Relaxed structures from a DFT study of Ni substituting for Al at the (101)[010] symmetric tilt grain boundary in θ-CuAl2

They can include metastable forms and reference structures, such as a clean host or a free molecule. Learned potentials proposed many of the starting structures, and made any amorphous part.

A periodic cell (Al63Cu32Ni), relaxed in r2SCAN:
96
Lattice="12.0028 0 0 0 12.0028 0 0 0 9.5995" pbc="T T T"
Cu 0.005 0.02 1.194
Cu 3.04 2.954 1.189
Cu 9.032 2.998 1.192
Cu 5.988 5.988 1.195
Cu 11.967 6.031 1.186
Cu 2.997 8.981 1.195
Cu 8.996 9.001 1.198
Cu 6.012 11.989 1.196
Al 1.964 4.953 2.249
Al 3.967 0.94 2.395
Al 9.977 0.967 2.376
Al 6.982 2.042 2.394
Al 0.986 2.074 2.36
Al 5.053 3.942 2.398
Al 11.091 3.975 2.357
Al 8.045 5.042 2.394
Al 3.905 6.897 2.394
Al 9.952 6.957 2.396
Al 0.951 8.044 2.398
Al 6.952 8.038 2.402
Al 5.049 9.948 2.398
Al 11.053 9.973 2.395
Al 2.049 11.038 2.395
Al 8.06 11.051 2.395
Cu 0.016 0.021 3.595
Cu 6.014 -0.001 3.597
Cu 3.014 2.998 3.595
Cu 9.033 3.012 3.593
Cu 0.009 6.003 3.594
Cu 5.991 5.994 3.594
Cu 3.005 8.984 3.593
Cu 9.011 9.004 3.597
Al 2.063 0.958 4.796
Al 8.066 0.962 4.794
Al 5.059 2.044 4.796
Al 11.079 2.068 4.794
Al 0.998 3.988 4.797
Al 6.969 3.953 4.794
Al 3.95 5.038 4.796
Al 9.969 5.057 4.794
Al 2.048 6.942 4.795
Al 8.032 6.962 4.799
Al 5.05 8.039 4.798
Al 11.056 8.047 4.796
Al 0.961 9.961 4.796
Al 6.964 9.955 4.795
Al 3.968 11.026 4.797
Al 9.97 11.057 4.796
Cu 0.018 0.02 5.998
Cu 3.012 2.999 6
Cu 9.032 3.012 5.997
Cu 0.01 6.003 5.998
Cu 5.992 5.993 5.998
Cu 3.003 8.985 5.998
Cu 9.01 9.005 5.995
Cu 6.015 12.001 5.993
Al 3.965 0.937 7.194
Al 9.978 0.969 7.212
Al 6.983 2.042 7.195
Al 0.983 2.077 7.236
Al 5.053 3.943 7.195
Al 11.09 3.976 7.234
Al 8.042 5.041 7.199
Al 3.906 6.899 7.198
Al 9.95 6.957 7.195
Al 0.953 8.043 7.194
Al 6.954 8.035 7.192
Al 5.051 9.945 7.191
Al 11.056 9.973 7.198
Al 2.049 11.037 7.197
Al 8.059 11.051 7.196
Al 1.963 4.953 7.347
Cu 0.003 0.021 8.398
Cu 3.042 2.952 8.405
Cu 9.032 2.998 8.396
Cu 5.985 5.988 8.399
Cu 11.964 6.034 8.404
Cu 2.999 8.98 8.397
Cu 8.999 9.002 8.395
Cu 6.009 11.991 8.393
Al 2.047 0.963 9.598
Al 8.058 0.958 9.596
Al 5.084 2.03 9.598
Al 11.197 2.185 9.597
Ni 0.962 3.948 9.595
Al 6.98 3.951 9.595
Al 3.924 5.003 9.598
Al 9.975 5.04 9.593
Al 2.011 6.921 9.596
Al 8.034 6.953 9.593
Al 5.042 8.032 9.595
Al 11.044 8.075 9.596
Al 0.961 9.975 9.595
Al 6.957 9.95 9.594
Al 3.963 11.029 9.594
Al 9.965 11.05 9.597

A periodic cell (Al111Cu56Ni), relaxed in r2SCAN with the first 28 atoms held:
168
Lattice="9.0021 -3.8423 0 6.0014 7.6847 0 0 0 26.5595" pbc="T T T"
Cu 6.043 -1.487 0
Al 4.078 0.1 0
Al 10.079 0.101 0
Al 1.006 0.968 0
Al 7.007 0.969 0
Cu 3.042 2.355 0
Cu 9.043 2.356 0
Al 7.079 3.943 0
Al 13.08 3.943 0
Al 4.006 4.811 0
Al 10.007 4.811 0
Cu 6.042 6.198 0
Al 8.067 -1.391 1.569
Al 5.066 2.451 1.569
Al 11.068 2.452 1.569
Al 8.067 6.294 1.569
Cu 8.968 -3.787 1.955
Cu 5.968 0.055 1.955
Cu 11.969 0.055 1.955
Cu 8.968 3.897 1.955
Cu 8.968 -3.787 24.604
Cu 5.968 0.055 24.604
Cu 11.969 0.055 24.604
Cu 8.968 3.897 24.604
Al 8.067 -1.391 24.991
Al 5.066 2.451 24.991
Al 11.068 2.452 24.991
Al 8.067 6.294 24.991
Al 2.101 1.587 2.37
Al 8.101 1.588 2.371
Al 5.101 5.43 2.37
Al 11.101 5.431 2.372
Al 3.967 0.082 3.519
Al 9.97 0.079 3.513
Al 6.969 3.922 3.515
Al 12.972 3.922 3.514
Cu 9.004 -2.254 3.816
Cu 6.001 1.588 3.822
Cu 12.002 1.587 3.817
Cu 9.001 5.433 3.821
Al 6.959 -0.76 4.18
Al 3.956 3.083 4.182
Al 9.956 3.085 4.18
Al 6.958 6.928 4.185
Al 2.048 1.59 5.384
Al 8.049 1.583 5.374
Al 5.05 5.429 5.377
Al 11.049 5.433 5.374
Cu 3.002 -0.752 5.719
Cu 9.009 -0.763 5.708
Cu 6.001 3.083 5.714
Cu 12.003 3.078 5.706
Al 8.054 -3.103 6.047
Al 5.052 0.743 6.063
Al 11.063 0.732 6.053
Al 8.052 4.587 6.051
Al 6.966 -0.758 7.241
Al 9.964 3.082 7.246
Al 3.965 3.087 7.281
Al 6.96 6.935 7.252
Cu 9.021 0.741 7.581
Cu 3.009 0.757 7.614
Cu 6.012 4.582 7.596
Cu 12.012 4.58 7.58
Al 3.964 -1.601 7.918
Al 9.978 -1.594 7.947
Al 6.973 2.231 7.918
Al 12.968 2.237 7.917
Al 8.068 -3.093 9.107
Al 5.053 0.747 9.133
Al 11.071 0.734 9.144
Al 8.058 4.584 9.109
Cu 6.011 -1.605 9.458
Cu 3.009 2.249 9.535
Cu 9.018 2.222 9.475
Cu 6.01 6.082 9.474
Al 8.092 -0.161 9.769
Al 2.028 -0.073 9.8
Al 5.039 3.747 9.823
Al 11.042 3.75 9.781
Al 3.912 -1.6 10.913
Al 6.932 2.203 10.907
Al 12.914 2.232 10.925
Al 10.009 -1.568 11.169
Cu 6.06 -0.086 11.324
Cu 9.034 3.778 11.328
Cu 6.033 7.627 11.319
Cu 3.055 3.76 11.439
Al 6.91 -2.494 11.695
Al 9.965 1.444 11.698
Al 6.936 5.243 11.712
Al 3.898 1.36 11.782
Cu 8.907 -2.417 13.283
Al 5.022 -1.001 13.283
Ni 10.268 -0.31 13.28
Al 1.919 -0.081 13.29
Al 7.902 -0.137 13.291
Cu 5.966 1.454 13.284
Cu 11.986 1.531 13.283
Al 14.013 2.871 13.282
Al 7.88 2.994 13.281
Al 4.909 3.726 13.29
Al 10.912 3.766 13.292
Cu 8.955 5.339 13.285
Al 3.904 1.356 14.793
Al 6.913 -2.496 14.876
Al 9.964 1.437 14.869
Al 6.933 5.237 14.855
Cu 3.052 3.761 15.129
Cu 6.058 -0.087 15.247
Cu 9.032 3.776 15.239
Cu 6.029 7.626 15.248
Al 10.006 -1.565 15.393
Al 12.915 2.234 15.636
Al 3.909 -1.597 15.651
Al 6.93 2.206 15.656
Al 5.038 3.745 16.736
Al 8.094 -0.166 16.793
Al 2.027 -0.071 16.758
Al 11.043 3.748 16.781
Cu 3.007 2.25 17.029
Cu 6.008 -1.606 17.111
Cu 9.015 2.221 17.09
Cu 6.009 6.081 17.09
Al 5.047 0.747 17.434
Al 11.063 0.73 17.42
Al 8.062 -3.095 17.459
Al 8.053 4.581 17.456
Al 3.964 -1.601 18.649
Al 9.977 -1.594 18.618
Al 6.972 2.234 18.648
Al 12.967 2.235 18.649
Cu 3.005 0.757 18.947
Cu 9.017 0.74 18.983
Cu 6.008 4.582 18.965
Cu 12.009 4.577 18.985
Al 6.967 -0.759 19.324
Al 3.967 3.086 19.282
Al 9.96 3.082 19.32
Al 6.961 6.934 19.309
Al 8.05 -3.104 20.517
Al 5.046 0.746 20.497
Al 11.059 0.731 20.509
Al 8.047 4.587 20.511
Cu 2.999 -0.75 20.844
Cu 5.999 3.084 20.849
Cu 9.007 -0.762 20.858
Cu 12 3.078 20.859
Al 2.044 1.59 21.174
Al 8.045 1.585 21.186
Al 5.046 5.426 21.184
Al 11.043 5.432 21.188
Al 6.961 -0.759 22.383
Al 3.96 3.084 22.379
Al 9.957 3.085 22.384
Al 6.96 6.927 22.376
Cu 9.003 -2.255 22.746
Cu 6 1.587 22.738
Cu 12.001 1.586 22.744
Cu 8.999 5.434 22.741
Al 3.966 0.082 23.044
Al 6.967 3.923 23.048
Al 9.967 0.079 23.055
Al 12.969 3.919 23.054
Al 2.101 1.586 24.193
Al 8.099 1.587 24.19
Al 5.101 5.426 24.192
Al 11.101 5.427 24.189

A periodic cell (Al111Cu56Ni), relaxed in r2SCAN with the first 28 atoms held:
168
Lattice="9.0021 -3.8423 0 6.0014 7.6847 0 0 0 26.5595" pbc="T T T"
Cu 6.043 -1.487 0
Al 4.078 0.1 0
Al 10.079 0.101 0
Al 1.006 0.968 0
Al 7.007 0.969 0
Cu 3.042 2.355 0
Cu 9.043 2.356 0
Al 7.079 3.943 0
Al 13.08 3.943 0
Al 4.006 4.811 0
Al 10.007 4.811 0
Cu 6.042 6.198 0
Al 8.067 -1.391 1.569
Al 5.066 2.451 1.569
Al 11.068 2.452 1.569
Al 8.067 6.294 1.569
Cu 8.968 -3.787 1.955
Cu 5.968 0.055 1.955
Cu 11.969 0.055 1.955
Cu 8.968 3.897 1.955
Cu 8.968 -3.787 24.604
Cu 5.968 0.055 24.604
Cu 11.969 0.055 24.604
Cu 8.968 3.897 24.604
Al 8.067 -1.391 24.991
Al 5.066 2.451 24.991
Al 11.068 2.452 24.991
Al 8.067 6.294 24.991
Al 2.096 1.59 2.37
Al 8.099 1.587 2.37
Al 5.098 5.43 2.369
Al 11.096 5.433 2.371
Al 3.963 0.08 3.508
Al 9.965 0.076 3.516
Al 6.966 3.919 3.509
Al 12.964 3.924 3.509
Cu 8.997 -2.253 3.819
Cu 5.998 1.585 3.817
Cu 11.994 1.587 3.812
Cu 8.993 5.433 3.817
Al 6.948 -0.765 4.183
Al 3.952 3.084 4.174
Al 9.946 3.082 4.182
Al 6.949 6.928 4.182
Al 2.04 1.596 5.373
Al 8.037 1.584 5.376
Al 5.036 5.428 5.369
Al 11.039 5.426 5.375
Cu 8.99 -0.762 5.717
Cu 2.996 -0.75 5.703
Cu 5.99 3.078 5.703
Cu 11.991 3.078 5.698
Al 8.033 -3.106 6.047
Al 8.04 4.589 6.044
Al 5.048 0.738 6.051
Al 11.043 0.735 6.058
Al 9.939 3.08 7.239
Al 6.95 6.933 7.236
Al 6.951 -0.768 7.259
Al 3.946 3.096 7.254
Cu 3.002 0.758 7.587
Cu 9.004 0.751 7.59
Cu 5.998 4.588 7.573
Cu 11.989 4.556 7.598
Al 3.96 -1.595 7.906
Al 9.975 -1.578 7.939
Al 6.955 2.246 7.924
Al 12.927 2.193 7.902
Al 8.049 -3.093 9.092
Al 5.055 0.739 9.121
Al 8.03 4.607 9.091
Al 10.994 0.756 9.251
Cu 5.991 -1.619 9.476
Cu 3.03 2.245 9.496
Cu 8.961 2.252 9.479
Cu 5.976 6.092 9.459
Al 2.03 -0.099 9.754
Al 8.053 -0.11 9.777
Al 5.033 3.758 9.782
Al 10.985 3.759 9.79
Al 3.889 -1.571 10.914
Al 9.994 -1.632 10.932
Al 12.956 2.231 10.967
Al 6.914 2.288 10.967
Cu 6.058 -0.053 11.325
Cu 8.958 3.831 11.307
Cu 6.051 7.633 11.313
Ni 10.585 1.963 11.428
Cu 3.077 3.744 11.417
Al 7.008 -2.396 11.7
Al 6.947 5.235 11.73
Al 3.973 1.415 11.753
Al 10.318 -0.097 13.11
Al 8.618 2.283 13.127
Al 11.003 3.799 13.094
Cu 9.055 -2.305 13.259
Al 4.935 -0.903 13.276
Al 1.974 -0.091 13.296
Cu 6.068 1.531 13.266
Cu 12.119 1.554 13.328
Al 14.118 2.901 13.299
Al 4.981 3.748 13.292
Cu 8.987 5.316 13.275
Al 7.703 -0.268 13.398
Al 6.925 -2.506 14.847
Al 3.98 1.412 14.803
Al 6.985 5.236 14.829
Al 10.291 1.647 15.136
Cu 0.083 -0.01 15.248
Cu 3.056 3.762 15.151
Cu 9.032 3.753 15.162
Cu 6.037 -0.066 15.252
Al 10.004 -1.551 15.523
Al 6.986 2.276 15.514
Al 3.909 -1.613 15.637
Al 12.979 2.27 15.654
Al 5.082 3.743 16.745
Al 2.063 -0.086 16.771
Al 8.08 -0.114 16.776
Al 11.045 3.771 16.811
Cu 3.039 2.254 17.042
Cu 6.016 -1.607 17.099
Cu 9.005 2.259 17.126
Cu 6.029 6.092 17.083
Al 8.069 -3.079 17.45
Al 5.07 0.751 17.436
Al 8.06 4.587 17.428
Al 11.1 0.715 17.535
Al 3.972 -1.598 18.645
Al 9.982 -1.598 18.64
Al 6.974 2.243 18.643
Al 12.998 2.254 18.657
Cu 9.014 0.741 18.99
Cu 3.02 0.756 18.953
Cu 6.027 4.589 18.97
Cu 12.02 4.585 18.989
Al 6.974 -0.757 19.318
Al 3.982 3.09 19.298
Al 9.969 3.088 19.342
Al 6.976 6.937 19.31
Al 8.061 -3.103 20.519
Al 5.057 0.745 20.503
Al 11.061 0.733 20.523
Al 8.056 4.593 20.514
Cu 3.012 -0.749 20.85
Cu 9.008 -0.762 20.866
Cu 6.009 3.085 20.851
Cu 12.014 3.083 20.865
Al 2.054 1.592 21.178
Al 8.05 1.586 21.191
Al 5.055 5.429 21.19
Al 11.049 5.433 21.19
Al 6.966 -0.759 22.387
Al 3.967 3.085 22.384
Al 9.965 3.088 22.384
Al 6.968 6.931 22.379
Cu 9.009 -2.256 22.749
Cu 6.006 1.59 22.742
Cu 12.006 1.588 22.748
Cu 9.005 5.435 22.743
Al 3.971 0.085 23.048
Al 6.972 3.926 23.049
Al 9.969 0.079 23.06
Al 12.972 3.924 23.058
Al 2.105 1.584 24.195
Al 8.102 1.588 24.193
Al 5.104 5.427 24.194
Al 11.103 5.429 24.192

A periodic cell (Al111Cu56Ni), relaxed in r2SCAN with the first 28 atoms held:
168
Lattice="9.0021 -3.8423 0 6.0014 7.6847 0 0 0 26.5595" pbc="T T T"
Cu 6.043 -1.487 0
Al 4.078 0.1 0
Al 10.079 0.101 0
Al 1.006 0.968 0
Al 7.007 0.969 0
Cu 3.042 2.355 0
Cu 9.043 2.356 0
Al 7.079 3.943 0
Al 13.08 3.943 0
Al 4.006 4.811 0
Al 10.007 4.811 0
Cu 6.042 6.198 0
Al 8.067 -1.391 1.569
Al 5.066 2.451 1.569
Al 11.068 2.452 1.569
Al 8.067 6.294 1.569
Cu 8.968 -3.787 1.955
Cu 5.968 0.055 1.955
Cu 11.969 0.055 1.955
Cu 8.968 3.897 1.955
Cu 8.968 -3.787 24.604
Cu 5.968 0.055 24.604
Cu 11.969 0.055 24.604
Cu 8.968 3.897 24.604
Al 8.067 -1.391 24.991
Al 5.066 2.451 24.991
Al 11.068 2.452 24.991
Al 8.067 6.294 24.991
Al 2.102 1.589 2.372
Al 8.109 1.585 2.368
Al 5.105 5.433 2.368
Al 11.109 5.431 2.368
Al 3.976 0.087 3.511
Al 9.977 0.086 3.521
Al 6.976 3.928 3.504
Al 12.98 3.93 3.515
Cu 9.014 -2.25 3.828
Cu 6.015 1.59 3.818
Cu 12.014 1.596 3.817
Cu 9.014 5.436 3.816
Al 6.975 -0.754 4.187
Al 3.973 3.093 4.179
Al 9.973 3.09 4.181
Al 6.974 6.934 4.179
Al 2.067 1.593 5.382
Al 8.071 1.583 5.376
Al 5.066 5.438 5.365
Al 11.07 5.435 5.375
Cu 3.023 -0.754 5.709
Cu 9.029 -0.763 5.729
Cu 6.026 3.089 5.702
Cu 12.023 3.092 5.714
Al 5.08 0.738 6.047
Al 8.075 4.589 6.044
Al 8.079 -3.098 6.066
Al 11.067 0.752 6.05
Al 3.985 3.097 7.231
Al 9.977 3.089 7.249
Al 6.995 -0.744 7.279
Al 6.997 6.941 7.265
Cu 3.036 0.75 7.587
Cu 9.03 0.738 7.6
Cu 6.033 4.599 7.574
Cu 12.046 4.592 7.597
Al 3.983 -1.601 7.917
Al 6.988 2.24 7.91
Al 12.991 2.249 7.917
Al 10.012 -1.594 7.982
Al 5.073 0.747 9.104
Al 11.061 0.736 9.137
Al 8.069 4.585 9.107
Al 8.108 -3.066 9.171
Cu 3.076 2.281 9.446
Cu 6.027 -1.595 9.473
Cu 9.018 2.223 9.473
Cu 6.03 6.087 9.466
Al 1.969 0.046 9.818
Al 5.082 3.758 9.765
Al 11.04 3.759 9.772
Al 8.192 -0.215 9.877
Al 3.858 -1.577 10.869
Ni 9.957 -1.646 10.866
Al 6.936 2.191 10.888
Al 12.912 2.231 10.896
Cu 6.03 -0.077 11.316
Cu 3.08 3.783 11.305
Cu 9.047 3.765 11.324
Cu 6 7.585 11.355
Al 6.942 -2.459 11.705
Al 9.908 1.313 11.697
Al 3.863 1.362 11.689
Al 6.896 5.191 11.709
Al 10.853 -0.993 13.126
Al 1.865 -0.122 13.235
Cu 8.884 -2.411 13.285
Al 4.953 -0.99 13.255
Al 7.896 -0.138 13.284
Cu 5.921 1.456 13.26
Cu 11.912 1.454 13.26
Al 7.95 2.864 13.264
Al 13.931 2.85 13.284
Al 4.873 3.708 13.289
Al 10.889 3.711 13.305
Cu 8.92 5.305 13.266
Al 6.884 -2.488 14.839
Al 3.859 1.341 14.797
Al 9.884 1.345 14.826
Al 6.881 5.184 14.836
Cu 5.985 -0.079 15.226
Cu 2.966 3.722 15.17
Cu 8.999 3.754 15.226
Cu 5.993 7.588 15.234
Al 3.871 -1.62 15.629
Al 9.878 -1.621 15.579
Al 6.872 2.222 15.63
Al 12.854 2.198 15.629
Al 1.996 -0.115 16.771
Al 8.014 -0.12 16.765
Al 4.991 3.726 16.753
Al 11.006 3.729 16.77
Cu 5.974 -1.616 17.08
Cu 2.963 2.221 17.06
Cu 8.971 2.221 17.084
Cu 5.963 6.058 17.082
Al 8.017 -3.114 17.443
Al 5.011 0.735 17.436
Al 11.012 0.719 17.422
Al 8.015 4.569 17.445
Al 3.932 -1.616 18.641
Al 9.934 -1.616 18.633
Al 6.935 2.222 18.643
Al 12.925 2.216 18.638
Cu 2.975 0.731 18.959
Cu 8.982 0.727 18.968
Cu 5.975 4.567 18.965
Cu 11.978 4.57 18.965
Al 6.934 -0.77 19.309
Al 3.931 3.07 19.298
Al 9.933 3.07 19.312
Al 6.929 6.913 19.312
Al 8.025 -3.11 20.507
Al 5.024 0.734 20.502
Al 11.029 0.729 20.508
Al 8.026 4.574 20.508
Cu 2.977 -0.764 20.85
Cu 8.98 -0.768 20.852
Cu 5.979 3.075 20.851
Cu 11.981 3.074 20.851
Al 2.026 1.583 21.175
Al 8.028 1.58 21.179
Al 5.026 5.422 21.18
Al 11.028 5.424 21.179
Al 6.944 -0.768 22.382
Al 3.943 3.076 22.379
Al 9.944 3.077 22.379
Al 6.945 6.919 22.38
Cu 8.99 -2.26 22.741
Cu 5.987 1.581 22.738
Cu 11.988 1.581 22.74
Cu 8.99 5.425 22.74
Al 3.955 0.074 23.05
Al 6.957 3.915 23.048
Al 12.959 3.914 23.049
Al 9.957 0.073 23.05
Al 2.093 1.585 24.191
Al 8.094 1.585 24.188
Al 5.094 5.427 24.188
Al 11.097 5.427 24.189

A periodic cell (Al111Cu56Ni), relaxed in r2SCAN with the first 28 atoms held:
168
Lattice="9.0021 -3.8423 0 6.0014 7.6847 0 0 0 26.5595" pbc="T T T"
Cu 6.043 -1.487 0
Al 4.078 0.1 0
Al 10.079 0.101 0
Al 1.006 0.968 0
Al 7.007 0.969 0
Cu 3.042 2.355 0
Cu 9.043 2.356 0
Al 7.079 3.943 0
Al 13.08 3.943 0
Al 4.006 4.811 0
Al 10.007 4.811 0
Cu 6.042 6.198 0
Al 8.067 -1.391 1.569
Al 5.066 2.451 1.569
Al 11.068 2.452 1.569
Al 8.067 6.294 1.569
Cu 8.968 -3.787 1.955
Cu 5.968 0.055 1.955
Cu 11.969 0.055 1.955
Cu 8.968 3.897 1.955
Cu 8.968 -3.787 24.604
Cu 5.968 0.055 24.604
Cu 11.969 0.055 24.604
Cu 8.968 3.897 24.604
Al 8.067 -1.391 24.991
Al 5.066 2.451 24.991
Al 11.068 2.452 24.991
Al 8.067 6.294 24.991
Al 2.096 1.593 2.365
Al 8.098 1.591 2.367
Al 5.099 5.434 2.366
Al 11.1 5.433 2.37
Al 3.964 0.091 3.508
Al 9.967 0.081 3.502
Al 6.965 3.93 3.501
Al 12.97 3.923 3.503
Cu 9.002 -2.251 3.809
Cu 5.997 1.593 3.818
Cu 12.002 1.593 3.807
Cu 8.998 5.443 3.811
Al 6.957 -0.759 4.168
Al 3.956 3.091 4.176
Al 9.958 3.091 4.173
Al 6.955 6.933 4.18
Al 2.047 1.603 5.37
Al 8.044 1.591 5.357
Al 5.051 5.435 5.365
Al 11.04 5.439 5.355
Cu 9.003 -0.762 5.697
Cu 2.995 -0.735 5.702
Cu 6.003 3.097 5.7
Cu 12.01 3.083 5.693
Al 8.053 -3.099 6.036
Al 11.061 0.733 6.028
Al 8.041 4.61 6.033
Al 5.039 0.761 6.057
Al 6.947 -0.75 7.201
Al 9.963 3.104 7.187
Al 3.973 3.098 7.27
Al 6.961 6.943 7.251
Cu 9.01 0.748 7.553
Cu 2.994 0.773 7.598
Cu 6.015 4.59 7.591
Cu 12.007 4.593 7.557
Al 3.958 -1.583 7.889
Al 9.956 -1.589 7.933
Al 6.961 2.249 7.903
Al 12.993 2.262 7.9
Al 11.108 0.752 9.027
Al 8.047 -3.105 9.107
Al 5.036 0.776 9.097
Al 8.063 4.61 9.106
Cu 5.993 -1.597 9.419
Cu 9.012 2.288 9.372
Cu 3.001 2.267 9.514
Cu 6.028 6.079 9.478
Al 8.018 -0.093 9.71
Al 2.061 -0.089 9.784
Al 5.076 3.735 9.824
Al 11.052 3.767 9.759
Al 3.925 -1.596 10.947
Al 12.954 2.273 10.907
Al 9.949 -1.562 10.987
Al 6.984 2.211 10.998
Cu 5.944 -0.049 11.252
Cu 9.02 3.78 11.313
Cu 6.094 7.636 11.311
Al 10.131 1.519 11.434
Cu 3.08 3.772 11.396
Al 7.125 -2.271 11.66
Al 6.986 5.213 11.748
Al 3.948 1.401 11.786
Ni 8.279 0.032 12.144
Al 11.059 3.799 12.896
Cu 9.069 -2.339 13.279
Al 5.195 -1.067 13.286
Al 10.399 -0.307 13.323
Al 1.999 -0.13 13.263
Cu 6.098 1.398 13.28
Cu 12.091 1.562 13.253
Al 8.397 2.375 13.291
Al 14.083 2.926 13.267
Al 4.991 3.696 13.263
Cu 9.057 5.284 13.288
Al 3.968 1.38 14.772
Al 6.971 5.214 14.806
Al 7.191 -2.225 14.914
Al 10.397 1.791 15.079
Cu 3.065 3.77 15.168
Cu 8.999 3.781 15.227
Cu 6.085 7.624 15.24
Cu 5.999 -0.042 15.298
Al 3.921 -1.605 15.62
Al 9.987 -1.615 15.624
Al 6.92 2.262 15.589
Al 13.009 2.276 15.658
Al 2.066 -0.107 16.784
Al 8.059 -0.109 16.796
Al 5.058 3.751 16.765
Al 11.053 3.777 16.826
Cu 6.012 -1.615 17.11
Cu 3.031 2.24 17.055
Cu 9.011 2.235 17.115
Cu 6.031 6.077 17.1
Al 8.056 4.577 17.449
Al 8.058 -3.118 17.48
Al 5.048 0.744 17.467
Al 11.076 0.707 17.505
Al 9.97 -1.61 18.643
Al 3.968 -1.605 18.661
Al 6.973 2.237 18.655
Al 12.979 2.227 18.669
Cu 3.008 0.744 18.968
Cu 9.007 0.732 18.993
Cu 6.021 4.579 18.982
Cu 12.01 4.576 19.002
Al 6.968 -0.767 19.327
Al 3.973 3.08 19.305
Al 9.963 3.074 19.338
Al 6.962 6.93 19.327
Al 8.046 -3.109 20.531
Al 5.052 0.736 20.508
Al 11.053 0.726 20.527
Al 8.052 4.582 20.521
Cu 3.003 -0.756 20.861
Cu 9.003 -0.77 20.866
Cu 6.004 3.08 20.862
Cu 12.002 3.071 20.871
Al 2.049 1.587 21.186
Al 8.045 1.579 21.194
Al 5.049 5.424 21.193
Al 11.042 5.424 21.2
Al 6.96 -0.764 22.388
Al 3.964 3.083 22.387
Al 9.958 3.08 22.388
Al 6.963 6.927 22.384
Cu 6.001 1.583 22.742
Cu 8.999 5.43 22.747
Cu 9.003 -2.257 22.753
Cu 12.001 1.582 22.753
Al 3.966 0.081 23.056
Al 9.963 0.078 23.062
Al 6.967 3.919 23.058
Al 12.967 3.918 23.06
Al 2.101 1.585 24.197
Al 8.099 1.587 24.196
Al 5.104 5.424 24.195
Al 11.101 5.428 24.195
